Relaxed structures from a DFT study of gaseous Al(MeCp)Me; name: methyl(methylcyclopentadienyl)aluminium

They can include metastable forms and fragments. An ion may have rearranged or come apart. Learned potentials proposed many of the starting structures.

The neutral form of Al(MeCp)Me (1 Al, 7 C and 10 H atoms, doublet), relaxed in ωB97X-D3(BJ):
18
pbc="F F F"
Al -0.583 -1.291 0.055
C 1.463 -0.352 0.215
C 0.479 0.675 0.252
C 0.279 1.758 -0.77
C -0.288 0.475 1.434
C 0.292 -0.605 2.171
C 1.365 -1.114 1.423
H 2.206 -0.486 -0.572
H -0.772 2.078 -0.814
H 0.576 1.422 -1.774
H 0.889 2.64 -0.516
H -1.131 1.09 1.751
H -0.089 -1.013 3.107
H 1.97 -1.985 1.675
C -1.527 -0.885 -1.656
H -2.17 0.006 -1.548
H -0.8 -0.683 -2.463
H -2.16 -1.73 -1.969

The cation of Al(MeCp)Me (1 Al, 7 C and 10 H atoms, charge +1, singlet), relaxed in ωB97X-D3(BJ):
18
pbc="F F F"
Al 0.563 -0.338 -0.704
C -0.882 -0.994 0.694
C -0.693 0.418 0.859
C -1.752 1.48 0.759
C 0.691 0.62 1.177
C 1.34 -0.658 1.239
C 0.367 -1.657 0.94
H -1.824 -1.482 0.438
H -1.332 2.443 0.44
H -2.552 1.19 0.063
H -2.209 1.625 1.751
H 1.165 1.587 1.357
H 2.394 -0.832 1.461
H 0.542 -2.733 0.892
C 0.983 -0.19 -2.561
H 2.007 0.19 -2.695
H 0.286 0.502 -3.059
H 0.907 -1.173 -3.051

The anion of Al(MeCp)Me (1 Al, 7 C and 10 H atoms, charge -1, singlet), relaxed in ωB97X-D3(BJ):
18
pbc="F F F"
Al 0.21 -0.089 1.781
C -0.348 -0.411 -0.633
C -0.442 0.968 -0.967
C -1.718 1.742 -1.172
C 0.863 1.496 -0.981
C 1.776 0.461 -0.657
C 1.041 -0.732 -0.465
H -1.177 -1.124 -0.615
H -2.121 2.121 -0.215
H -2.501 1.117 -1.635
H -1.554 2.613 -1.828
H 1.116 2.549 -1.133
H 2.862 0.562 -0.575
H 1.452 -1.725 -0.275
C 0.131 -2.093 2.26
H -0.346 -2.242 3.248
H -0.406 -2.722 1.523
H 1.164 -2.492 2.339
